Relaxed structures from a DFT study of a Si vacancy near the interface of SiO2 on Si(001) under 1.5% biaxial compression

They can include metastable forms and reference structures, such as a clean host or a free molecule. Learned potentials proposed many of the starting structures, and made any amorphous part.

A periodic cell (H6O69Si132, charge -2), relaxed in r2SCAN:
207
Lattice="10.7253 0 0 0 10.7253 0 0.5164 0.1638 30.357" pbc="T T T"
O 2.779 8.056 0.118
O 8.197 2.655 0.213
Si 4.356 4.024 0.609
Si 1.628 6.976 0.591
Si 3.892 9.168 0.609
Si 1.27 1.286 0.72
Si 7.147 1.512 0.768
Si 9.304 3.717 0.815
Si 7.33 7.24 0.771
Si 8.999 8.944 0.762
Si 2.769 5.294 1.827
Si 2.8 0.031 1.965
Si 8.205 5.42 1.985
Si 0.1 8.069 1.98
Si 5.488 8.066 1.962
Si 5.601 2.709 2.057
Si 8.177 10.663 2.123
Si 10.756 2.567 2.199
Si 4.175 1.351 3.349
Si 1.474 4.013 3.342
Si 4.143 6.621 3.274
Si 6.889 4.07 3.424
Si 9.577 6.676 3.404
Si 1.449 9.411 3.364
Si 6.736 9.399 3.443
Si 9.485 1.224 3.559
Si 2.827 2.686 4.723
Si 2.809 8 4.67
Si 8.16 8.024 4.735
Si 8.164 2.669 4.813
Si 0.167 5.335 4.777
Si 5.46 5.343 4.752
Si 5.45 10.747 4.809
Si 0.154 10.657 4.862
Si 1.504 1.345 6.126
Si 9.541 3.992 6.149
Si 1.497 6.693 6.133
Si 6.814 6.681 6.106
Si 4.113 9.342 6.109
Si 6.814 1.339 6.184
Si 4.146 3.997 6.159
Si 9.492 9.324 6.182
Si 0.161 2.657 7.513
Si 8.154 5.33 7.474
Si 2.809 5.352 7.537
Si 0.127 7.991 7.536
Si 5.478 8.017 7.483
Si 2.804 10.703 7.491
Si 8.165 10.702 7.545
Si 5.482 2.658 7.559
Si 4.151 1.27 8.902
Si 9.55 1.323 8.893
Si 1.463 3.996 8.915
Si 6.856 4.002 8.902
Si 9.481 6.638 8.875
Si 4.154 6.707 8.909
Si 6.811 9.325 8.888
Si 1.459 9.389 8.878
Si 2.829 2.637 10.255
Si 8.232 2.671 10.269
Si 10.775 5.298 10.268
Si 5.516 5.356 10.258
Si 8.158 7.98 10.262
Si 2.805 8.087 10.267
Si 5.466 10.623 10.281
Si 10.857 10.698 10.291
Si 6.884 1.248 11.527
Si 1.374 6.736 11.515
Si 4.188 3.988 11.594
Si 9.489 9.331 11.63
Si 1.506 1.307 11.655
Si 6.84 6.655 11.693
Si 9.496 3.995 11.772
Si 4.142 9.341 11.774
Si 2.749 5.417 12.779
Si 5.627 2.614 12.869
Si 10.795 7.987 13.014
Si 8.12 10.63 12.989
Si 0.229 2.658 13.057
Si 5.462 7.893 13.125
Si 2.844 10.788 13.137
Si 8.07 5.301 13.174
Si 9.542 1.228 14.28
Si 1.678 4.076 14.309
Si 4.264 1.555 14.405
Si 4.103 6.387 14.391
Si 1.477 9.281 14.369
Si 6.65 3.919 14.527
Si 9.446 6.709 14.49
Si 6.77 9.337 14.458
Si 4.072 3.903 15.2
Si 8.279 2.618 15.657
Si 10.962 5.356 15.658
Si 2.876 7.932 15.681
Si 10.893 10.662 15.715
Si 5.484 10.809 15.806
Si 8.104 8.054 15.927
O 1.25 1.046 16.336
Si 9.992 3.66 16.887
Si 3.995 9.458 17.039
Si 7.161 1.171 17.09
Si 1.72 6.477 17.077
Si 9.297 9.647 17.152
Si 6.667 6.897 17.434
Si 0.976 2.173 17.478
Si 3.504 4.006 17.45
H 2.961 10.318 17.683
O 8.227 10.787 17.66
O 2.764 5.42 17.764
O 2.426 2.823 17.868
H 9.524 4.093 18.216
O 1.032 7.223 18.348
O 6.598 1.997 18.387
O 4.813 3.95 18.407
Si 5.366 8.408 18.587
O 9.8 8.95 18.558
O 0.321 1.329 18.728
Si 6.154 3.375 19.096
O 7.391 4.41 19.194
O 9.424 6.329 19.166
Si 10.435 7.59 19.172
Si 7.811 6.006 19.309
O 5.858 9.729 19.504
O 4.646 7.446 19.757
Si 10.705 1.265 20.29
O 5.731 3.042 20.619
O 9.118 1.185 20.677
O 10.901 7.966 20.689
O 0.557 2.61 20.949
O 7.622 6.292 20.946
O 0.659 10.636 20.892
Si 5.499 10.27 20.975
O 4.452 0.777 21.05
O 3.147 3.012 21.279
Si 4.464 7.551 21.351
Si 4.586 2.329 21.481
Si 10.747 9.308 21.563
O 1.427 4.936 21.743
O 2.937 7.176 21.744
O 6.849 10.821 21.666
Si 8.426 0.268 21.825
Si 1.666 3.323 21.849
O 4.835 9.058 21.831
O 9.158 9.551 21.808
O 5.389 6.529 22.2
Si 6.913 6.028 22.361
Si 2.232 6.026 22.614
O 6.929 4.47 22.848
O 5.081 2.509 23.025
O 0.753 9.121 22.989
O 8.663 0.924 23.29
O 1.441 2.748 23.346
O 3.361 5.172 23.408
O 7.585 6.875 23.587
Si 6.122 3.46 23.822
O 1.302 6.675 23.762
H 1.942 3.123 24.076
Si 0.637 8.074 24.2
O 9.834 7.772 24.551
Si 7.983 1.159 24.724
O 7.111 2.516 24.684
O 5.303 4.349 24.91
Si 3.853 5.041 24.924
Si 8.432 7.115 24.931
O 7.056 10.611 25.161
O 1.35 8.695 25.491
O 2.738 4.074 25.612
O 3.926 6.479 25.641
O 8.639 5.706 25.726
O 9.18 1.352 25.796
O 7.744 8.163 25.963
O 5.258 8.756 26.037
Si 6.742 9.405 26.198
H 2.824 10.575 26.303
O 0.726 2.613 26.466
Si 4.393 7.569 26.737
Si 2.076 9.394 26.743
Si 9.954 2.177 26.934
Si 2.007 3.478 26.917
Si 8.821 5.134 27.227
O 9.15 3.547 27.25
O 3.092 8.284 27.375
O 3.048 2.506 27.676
O 5.167 4.101 27.709
O 6.87 10.003 27.705
O 0.977 9.837 27.84
O 1.628 4.71 27.884
O 5.242 6.774 27.871
O 5.341 1.401 28.008
O 10.032 5.953 27.952
O 7.46 5.356 28.056
O 10.091 1.195 28.217
Si 4.507 2.744 28.32
Si 5.894 5.39 28.398
Si 6.092 0.189 28.79
Si 0.563 5.448 28.849
Si 10.792 10.627 28.907
O 9.716 9.593 29.538
O 1.336 6.647 29.596
O 5.026 9.999 29.595
H 7.572 7.173 29.691
O 7.129 0.869 29.809
O 4.399 3.006 29.912
O 10.729 4.373 29.907
O 5.683 5.27 30.006
H 2.303 2.439 30.128
O 0.943 0.368 30.175

A periodic cell (H6O69Si132, charge +2), relaxed in r2SCAN:
207
Lattice="10.7253 0 0 0 10.7253 0 0.5164 0.1638 30.357" pbc="T T T"
O 8.205 2.627 0.239
O 2.782 8.032 0.152
Si 4.342 4.022 0.606
Si 1.629 6.954 0.601
Si 3.895 9.153 0.606
Si 1.262 1.255 0.692
Si 7.142 1.494 0.773
Si 9.32 3.694 0.804
Si 7.332 7.216 0.77
Si 8.992 8.93 0.753
Si 2.772 5.281 1.868
Si 2.794 0.012 1.965
Si 8.212 5.398 1.985
Si 5.494 8.045 1.968
Si 0.092 8.055 1.99
Si 5.589 2.698 2.066
Si 8.176 10.641 2.137
Si 0.046 2.543 2.196
Si 4.157 6.609 3.29
Si 4.168 1.327 3.352
Si 1.472 3.982 3.359
Si 6.892 4.057 3.42
Si 9.578 6.652 3.41
Si 1.452 9.393 3.362
Si 6.737 9.372 3.452
Si 9.49 1.211 3.554
Si 2.816 2.647 4.748
Si 2.814 7.987 4.683
Si 8.168 2.653 4.817
Si 0.166 5.309 4.792
Si 5.481 5.334 4.774
Si 8.159 7.993 4.751
Si 5.445 10.721 4.819
Si 0.156 10.637 4.867
Si 4.155 3.97 6.144
Si 1.509 6.668 6.132
Si 4.116 9.318 6.13
Si 1.493 1.301 6.165
Si 6.817 1.318 6.177
Si 9.541 3.968 6.166
Si 6.833 6.661 6.153
Si 9.5 9.299 6.174
Si 2.833 5.326 7.53
Si 8.18 5.304 7.527
Si 0.138 7.968 7.531
Si 5.477 7.999 7.526
Si 2.799 10.653 7.54
Si 8.168 10.678 7.535
Si 0.141 2.626 7.553
Si 5.476 2.632 7.555
Si 4.152 1.253 8.91
Si 9.518 1.277 8.923
Si 1.493 3.972 8.898
Si 6.832 3.971 8.906
Si 9.534 6.628 8.906
Si 4.168 6.651 8.936
Si 1.464 9.308 8.92
Si 6.827 9.329 8.898
Si 2.839 2.632 10.265
Si 8.144 2.616 10.297
Si 5.533 5.314 10.317
Si 10.879 5.299 10.289
Si 2.801 7.971 10.325
Si 8.17 7.972 10.254
Si 5.471 10.63 10.302
Si 10.855 10.649 10.302
Si 1.518 1.275 11.62
Si 9.51 3.968 11.628
Si 9.49 9.291 11.641
Si 6.788 1.262 11.66
Si 4.181 3.958 11.661
Si 1.489 6.602 11.716
Si 6.886 6.648 11.698
Si 4.177 9.261 11.72
Si 10.855 2.607 12.936
Si 10.795 7.93 13.034
Si 8.084 10.588 12.996
Si 2.858 10.691 13.037
Si 5.487 2.644 13.096
Si 2.889 5.27 13.097
Si 8.242 5.329 13.102
Si 5.511 7.892 13.136
Si 9.461 1.254 14.207
Si 1.463 3.911 14.342
Si 1.47 9.29 14.276
Si 6.925 3.934 14.377
Si 4.224 1.246 14.519
Si 6.803 9.291 14.486
Si 4.285 6.476 14.593
Si 9.558 6.64 14.575
Si 10.809 10.646 15.557
Si 2.506 2.313 15.705
Si 8.284 2.607 15.728
Si 2.839 8.049 15.676
Si 0.325 5.296 15.832
Si 8.127 7.99 15.911
Si 5.551 10.676 15.927
O 1.159 1.145 16.192
Si 4.924 5.632 16.894
Si 9.914 3.681 17.027
Si 1.953 6.47 17.11
Si 3.92 9.498 17.131
Si 9.347 9.608 17.132
Si 7.193 1.133 17.17
O 2.393 2.736 17.326
O 5.442 4.166 17.448
O 3.382 5.729 17.505
Si 0.847 2.175 17.568
Si 6.714 7.096 17.619
H 2.935 10.475 17.68
O 8.306 10.755 17.687
O 6.674 2.045 18.42
H 9.431 4.036 18.365
O 10.081 8.876 18.383
O 1.223 6.974 18.471
Si 5.294 8.545 18.724
O 0.424 1.23 18.782
Si 6.187 3.554 18.782
O 9.467 6.388 19.139
O 7.45 4.493 19.201
Si 10.606 7.546 19.173
Si 7.885 6.057 19.416
O 5.916 9.847 19.495
O 4.702 7.525 19.866
O 5.2 3.489 20.041
Si 10.689 1.302 20.365
O 9.091 1.204 20.649
O 4.526 1.023 20.727
O 10.999 8.029 20.655
O 0.446 2.747 20.861
Si 5.478 10.473 20.935
O 7.653 6.439 20.973
O 0.643 10.704 21.002
Si 4.486 2.578 21.178
O 2.967 3.038 21.255
Si 4.474 7.736 21.471
Si 10.71 9.327 21.579
O 9.094 9.52 21.622
O 6.822 0.212 21.673
O 1.389 5.079 21.725
Si 8.414 0.258 21.804
Si 1.526 3.453 21.839
O 2.972 7.273 21.806
O 4.694 9.319 21.762
O 5.51 6.863 22.346
Si 6.996 6.229 22.447
O 5.225 2.722 22.601
Si 2.244 6.102 22.647
O 6.959 4.657 22.827
O 0.602 9.117 23.03
O 8.748 0.781 23.288
O 1.212 2.882 23.309
O 3.381 5.196 23.36
O 7.816 7.005 23.6
Si 6.154 3.517 23.656
O 1.353 6.744 23.819
H 1.702 3.196 24.077
Si 0.694 8.137 24.3
O 7.119 2.479 24.416
Si 7.981 1.138 24.668
O 5.263 4.221 24.81
Si 3.857 5 24.888
O 9.974 7.785 24.873
Si 8.518 7.162 25.051
O 7.026 10.627 25.142
O 1.55 8.891 25.414
O 2.702 4.07 25.557
O 4.009 6.419 25.626
O 9.127 1.406 25.768
O 8.595 5.711 25.784
O 7.744 8.202 26.009
O 5.248 8.75 26.021
Si 6.717 9.428 26.196
O 0.714 2.603 26.433
H 2.963 10.621 26.57
Si 4.418 7.537 26.724
Si 2.164 9.418 26.808
Si 9.945 2.171 26.917
Si 1.989 3.479 26.881
O 9.166 3.542 27.287
Si 8.815 5.122 27.277
O 3.099 8.205 27.377
O 3.036 2.527 27.655
O 5.156 4.116 27.713
O 6.84 10.031 27.7
O 1.609 4.713 27.848
O 5.285 6.783 27.873
O 0.979 9.761 27.857
O 5.324 1.421 28.036
O 10.017 5.958 27.999
O 7.468 5.316 28.134
O 10.095 1.15 28.172
Si 4.484 2.764 28.315
Si 5.894 5.391 28.415
Si 6.069 0.199 28.794
Si 0.567 5.431 28.845
Si 10.786 10.591 28.884
O 9.699 9.576 29.541
O 1.352 6.609 29.621
O 5.009 9.997 29.604
H 7.566 7.152 29.696
O 7.11 0.849 29.837
O 4.361 3.024 29.915
O 10.755 4.343 29.912
O 5.655 5.284 30.03
H 2.302 2.406 30.107
O 0.916 0.341 30.174

A periodic cell (H6O69Si132, charge +1, net moment 1 μB), relaxed in r2SCAN:
207
Lattice="10.7253 0 0 0 10.7253 0 0.5164 0.1638 30.357" pbc="T T T"
O 2.786 8.045 0.121
O 8.198 2.654 0.211
Si 4.363 4.018 0.606
Si 1.635 6.969 0.585
Si 3.895 9.163 0.595
Si 1.279 1.274 0.707
Si 7.34 7.235 0.748
Si 9.005 8.939 0.747
Si 7.153 1.512 0.766
Si 9.318 3.711 0.79
Si 2.781 5.291 1.827
Si 5.5 8.062 1.938
Si 2.812 0.025 1.952
Si 8.219 5.419 1.958
Si 0.107 8.07 1.969
Si 5.608 2.71 2.06
Si 8.192 10.66 2.112
Si 0.044 2.567 2.177
Si 4.18 1.341 3.334
Si 1.479 4.004 3.326
Si 4.166 6.622 3.256
Si 1.462 9.411 3.348
Si 6.905 4.082 3.404
Si 9.586 6.67 3.383
Si 6.744 9.392 3.419
Si 9.501 1.227 3.54
Si 2.829 7.997 4.643
Si 2.82 2.666 4.701
Si 5.487 5.357 4.742
Si 8.167 8.017 4.707
Si 8.178 2.677 4.784
Si 0.174 5.328 4.753
Si 0.171 10.662 4.842
Si 5.458 10.738 4.786
Si 1.507 1.335 6.137
Si 6.822 1.344 6.139
Si 4.151 3.986 6.098
Si 9.548 3.994 6.13
Si 1.518 6.684 6.091
Si 6.843 6.692 6.114
Si 4.129 9.332 6.09
Si 9.503 9.323 6.134
Si 0.146 2.658 7.511
Si 5.473 2.657 7.497
Si 2.826 5.327 7.482
Si 8.191 5.338 7.48
Si 0.147 7.989 7.47
Si 5.497 8.032 7.485
Si 2.818 10.674 7.485
Si 8.177 10.708 7.484
Si 6.828 4.001 8.838
Si 4.167 1.271 8.861
Si 9.519 1.312 8.873
Si 1.475 4 8.881
Si 4.172 6.66 8.854
Si 9.55 6.665 8.857
Si 1.463 9.341 8.852
Si 6.843 9.375 8.866
Si 2.813 2.609 10.201
Si 8.142 2.656 10.218
Si 5.531 5.344 10.237
Si 2.806 7.986 10.212
Si 8.215 8.029 10.201
Si 10.851 10.67 10.235
Si 10.866 5.345 10.273
Si 5.505 10.686 10.273
Si 4.161 3.953 11.533
Si 1.493 1.258 11.589
Si 6.84 1.325 11.646
Si 9.448 4.021 11.584
Si 6.905 6.702 11.587
Si 4.173 9.269 11.594
Si 9.52 9.346 11.632
Si 1.492 6.692 11.661
Si 10.797 2.629 12.837
Si 2.904 5.304 12.943
Si 5.478 2.7 12.995
Si 8.166 5.379 13.05
Si 5.538 7.954 12.998
Si 2.829 10.584 12.952
Si 8.154 10.663 13.007
Si 10.846 8.026 13.053
Si 1.393 3.993 14.148
Si 4.193 1.195 14.276
Si 9.493 1.364 14.283
Si 4.486 6.349 14.34
Si 6.591 4.253 14.371
Si 1.574 9.251 14.437
Si 6.795 9.351 14.418
Si 9.522 6.716 14.489
Si 2.624 2.474 15.363
Si 8.091 2.78 15.627
Si 0.267 0.134 15.71
Si 10.975 5.317 15.703
Si 3.048 7.724 15.707
Si 5.483 10.721 15.826
Si 8.216 8.164 15.854
O 1.413 1.501 16.378
O 3.516 3.387 16.381
Si 9.776 3.755 16.918
Si 3.95 9.403 17.034
Si 7.066 1.271 17.082
Si 1.897 6.24 17.127
Si 9.364 9.808 17.16
H 2.82 10.254 17.515
O 8.231 0.201 17.629
Si 0.744 2.401 17.73
Si 3.157 4.228 17.743
Si 6.952 7.342 17.678
O 6.385 2.206 18.248
H 9.3 4.253 18.212
O 1.986 3.235 18.383
O 1.149 7.038 18.359
O 9.961 8.934 18.413
O 4.586 4.255 18.516
O 10.908 1.283 18.748
Si 5.28 8.566 18.698
Si 5.96 3.543 19.08
O 7.205 4.589 19.12
Si 10.554 7.573 19.125
O 9.471 6.359 19.16
Si 7.87 6.068 19.422
O 5.781 9.863 19.573
O 4.645 7.486 19.77
Si 10.639 1.257 20.365
O 5.625 3.093 20.578
O 10.982 8.009 20.617
O 9.059 1.161 20.735
O 0.505 2.631 20.928
O 0.646 10.65 20.914
O 7.726 6.299 21.028
Si 5.455 10.311 21.1
O 4.421 0.814 21.15
O 3.087 3.023 21.304
Si 4.452 7.541 21.39
Si 4.535 2.381 21.532
Si 10.761 9.295 21.571
O 2.936 7.127 21.73
O 1.387 4.943 21.782
O 9.157 9.5 21.768
O 6.833 10.785 21.767
Si 8.418 0.213 21.902
Si 1.603 3.329 21.881
O 4.791 9.052 21.868
O 5.427 6.514 22.149
Si 6.942 6.034 22.428
Si 2.236 6.005 22.659
O 6.962 4.469 22.855
O 5.088 2.565 23.035
O 0.765 9.087 22.979
O 8.713 0.839 23.353
O 1.355 2.72 23.35
O 3.386 5.152 23.411
O 7.55 6.902 23.645
O 1.339 6.68 23.805
Si 6.154 3.471 23.854
H 1.841 3.063 24.108
Si 0.644 8.072 24.228
O 9.835 7.756 24.523
O 7.144 2.496 24.661
Si 7.998 1.129 24.772
O 5.338 4.367 24.927
Si 3.864 5.022 24.945
Si 8.444 7.121 24.977
O 7.044 10.6 25.181
O 1.334 8.731 25.502
O 2.754 4.032 25.597
O 3.918 6.464 25.648
O 8.648 5.7 25.738
O 9.179 1.332 25.848
O 7.785 8.177 26.007
O 5.277 8.725 26.034
Si 6.746 9.393 26.226
H 2.846 10.583 26.304
O 0.727 2.608 26.463
Si 4.392 7.557 26.744
Si 2.09 9.412 26.753
Si 2.012 3.468 26.917
Si 9.965 2.178 26.965
Si 8.824 5.13 27.245
O 9.157 3.547 27.268
O 3.094 8.284 27.369
O 3.043 2.502 27.692
O 5.158 4.101 27.717
O 6.868 9.998 27.726
O 1.634 4.722 27.855
O 5.235 6.769 27.884
O 1.001 9.855 27.856
O 5.348 1.407 28.009
O 10.03 5.959 27.966
O 7.457 5.354 28.062
O 10.117 1.214 28.258
Si 4.505 2.742 28.326
Si 5.892 5.387 28.404
Si 6.086 0.193 28.795
Si 0.574 5.445 28.836
Si 10.802 10.625 28.921
O 9.717 9.583 29.528
O 1.345 6.635 29.6
O 5.01 10.006 29.589
H 7.582 7.168 29.671
O 7.118 0.861 29.828
O 4.4 2.997 29.923
O 10.753 4.356 29.891
O 5.691 5.266 30.017
H 2.3 2.407 30.091
O 0.931 0.331 30.22

A periodic cell (H6O69Si132, charge -2), relaxed in r2SCAN:
207
Lattice="10.7253 0 0 0 10.7253 0 0.5164 0.1638 30.357" pbc="T T T"
O 2.772 8.058 0.133
O 8.191 2.651 0.235
Si 4.36 4.031 0.622
Si 1.626 6.977 0.618
Si 3.885 9.175 0.62
Si 1.264 1.311 0.73
Si 7.14 1.511 0.799
Si 9.294 3.72 0.834
Si 7.33 7.255 0.793
Si 9.004 8.959 0.785
Si 2.774 5.299 1.858
Si 2.786 0.037 1.975
Si 8.198 5.428 2.004
Si 0.099 8.074 2.008
Si 5.483 8.08 1.982
Si 5.592 2.717 2.086
Si 10.746 2.573 2.223
Si 8.175 10.669 2.157
Si 4.146 6.636 3.305
Si 4.158 1.355 3.373
Si 1.468 4.015 3.373
Si 9.567 6.682 3.431
Si 1.445 9.421 3.39
Si 6.883 4.084 3.452
Si 6.728 9.405 3.474
Si 9.478 1.237 3.593
Si 2.805 8.013 4.701
Si 5.437 0.03 4.839
Si 2.814 2.683 4.762
Si 8.156 2.683 4.847
Si 0.157 5.342 4.807
Si 5.465 5.364 4.791
Si 8.15 8.028 4.769
Si 0.15 10.666 4.892
Si 1.489 1.344 6.181
Si 6.801 1.353 6.214
Si 4.143 4.007 6.18
Si 9.534 4.002 6.191
Si 1.489 6.704 6.158
Si 6.818 6.696 6.169
Si 9.484 9.332 6.207
Si 4.104 9.354 6.152
Si 8.164 5.339 7.542
Si 5.465 8.034 7.539
Si 0.139 2.661 7.568
Si 5.474 2.679 7.591
Si 2.801 5.355 7.554
Si 10.846 8.004 7.564
Si 2.796 10.705 7.554
Si 8.156 10.713 7.567
Si 4.138 1.311 8.943
Si 9.51 1.33 8.946
Si 1.468 4.002 8.947
Si 4.133 6.696 8.94
Si 9.509 6.653 8.935
Si 1.442 9.38 8.937
Si 6.798 9.368 8.932
Si 6.841 4.013 8.959
Si 2.819 2.667 10.321
Si 8.182 2.661 10.347
Si 5.475 5.349 10.311
Si 10.831 5.31 10.331
Si 8.143 7.996 10.277
Si 2.787 8.051 10.314
Si 5.462 10.695 10.326
Si 10.844 10.72 10.334
Si 9.464 9.343 11.644
Si 1.505 1.317 11.708
Si 6.793 1.327 11.692
Si 4.176 3.991 11.711
Si 1.461 6.664 11.668
Si 6.805 6.683 11.696
Si 4.118 9.375 11.732
Si 9.521 3.986 11.772
Si 2.868 5.396 13.048
Si 10.772 7.973 12.999
Si 8.093 10.641 13.02
Si 5.453 2.612 13.126
Si 0.225 2.667 13.12
Si 8.072 5.301 13.102
Si 5.45 8 13.087
Si 2.871 10.783 13.145
Si 9.504 1.237 14.293
Si 1.452 9.284 14.293
Si 9.345 6.733 14.417
Si 1.557 4.109 14.472
Si 4.291 6.564 14.536
Si 6.703 9.4 14.486
Si 3.986 1.573 14.623
Si 6.768 3.966 14.553
Si 10.802 10.562 15.639
Si 8.256 2.571 15.727
Si 10.756 5.41 15.654
Si 2.811 7.995 15.663
Si 5.397 0.108 15.854
Si 7.976 7.982 15.86
Si 5.324 4.906 16.209
Si 3.067 3.89 16.348
O 1.141 0.84 16.395
Si 9.994 3.613 16.9
Si 1.634 6.462 16.959
Si 3.92 9.459 17.078
Si 9.248 9.512 17.083
Si 7.142 1.09 17.165
O 2.642 5.236 17.308
Si 1.005 2.104 17.398
Si 6.64 6.751 17.413
O 2.504 2.739 17.452
O 5.586 3.967 17.629
O 8.219 10.665 17.629
H 2.977 10.299 17.869
H 9.588 3.976 18.271
O 1.126 7.082 18.385
Si 5.274 8.298 18.544
O 9.87 8.847 18.454
O 6.771 1.851 18.583
O 0.459 1.436 18.794
Si 6.323 3.376 18.913
Si 10.516 7.531 19.144
O 9.458 6.307 19.177
Si 7.876 5.927 19.341
O 7.579 4.316 19.362
O 5.942 9.566 19.415
O 4.593 7.36 19.743
O 5.325 3.34 20.192
Si 10.698 1.276 20.306
O 9.096 1.104 20.593
O 10.976 7.96 20.644
O 4.574 0.852 20.703
Si 5.511 10.267 20.806
O 7.592 6.394 20.912
O 0.661 10.641 20.891
O 0.389 2.608 21.098
Si 4.519 2.391 21.202
O 2.99 2.856 21.273
Si 4.411 7.592 21.328
Si 10.766 9.287 21.525
O 6.843 10.736 21.585
Si 8.42 0.18 21.744
O 2.908 7.176 21.748
O 4.694 9.154 21.672
O 9.161 9.467 21.714
O 1.408 4.924 21.761
Si 1.577 3.301 21.909
O 5.399 6.683 22.236
Si 6.906 6.118 22.341
Si 2.22 6.017 22.619
O 5.182 2.532 22.69
O 6.904 4.542 22.75
O 0.739 9.1 22.968
O 8.679 0.798 23.223
O 1.389 2.797 23.435
O 3.37 5.163 23.381
Si 6.124 3.436 23.637
O 7.62 6.9 23.582
O 1.317 6.672 23.787
H 1.908 3.191 24.14
Si 0.649 8.08 24.201
O 7.121 2.478 24.471
Si 7.997 1.136 24.635
O 9.857 7.773 24.59
O 5.27 4.197 24.797
Si 3.883 5.001 24.889
Si 8.444 7.127 24.944
O 7.064 10.625 25.164
O 1.378 8.747 25.46
O 2.738 4.105 25.621
O 4.061 6.432 25.603
O 9.189 1.408 25.697
O 8.625 5.713 25.737
O 7.751 8.179 25.967
O 5.266 8.768 26.046
Si 6.75 9.422 26.204
H 2.875 10.553 26.387
O 0.739 2.624 26.468
Si 4.43 7.543 26.718
Si 2.098 9.367 26.757
Si 9.955 2.174 26.883
Si 2.018 3.488 26.926
O 9.152 3.539 27.234
Si 8.83 5.128 27.231
O 3.088 8.202 27.332
O 3.068 2.515 27.669
O 5.189 4.109 27.704
O 6.876 10.015 27.714
O 1.643 4.703 27.914
O 10.051 5.942 27.945
O 5.275 6.779 27.876
O 0.992 9.783 27.86
O 5.356 1.409 28.021
O 10.07 1.142 28.129
O 7.483 5.347 28.085
Si 4.524 2.755 28.321
Si 5.914 5.393 28.412
Si 6.093 0.191 28.806
Si 0.567 5.441 28.867
Si 10.797 10.624 28.887
O 1.33 6.639 29.627
O 9.73 9.611 29.564
O 5.017 9.999 29.598
H 7.572 7.191 29.713
O 7.121 0.86 29.843
O 4.412 3.02 29.912
O 10.712 4.369 29.917
O 5.687 5.277 30.018
O 0.951 0.44 30.12
H 2.326 2.497 30.191
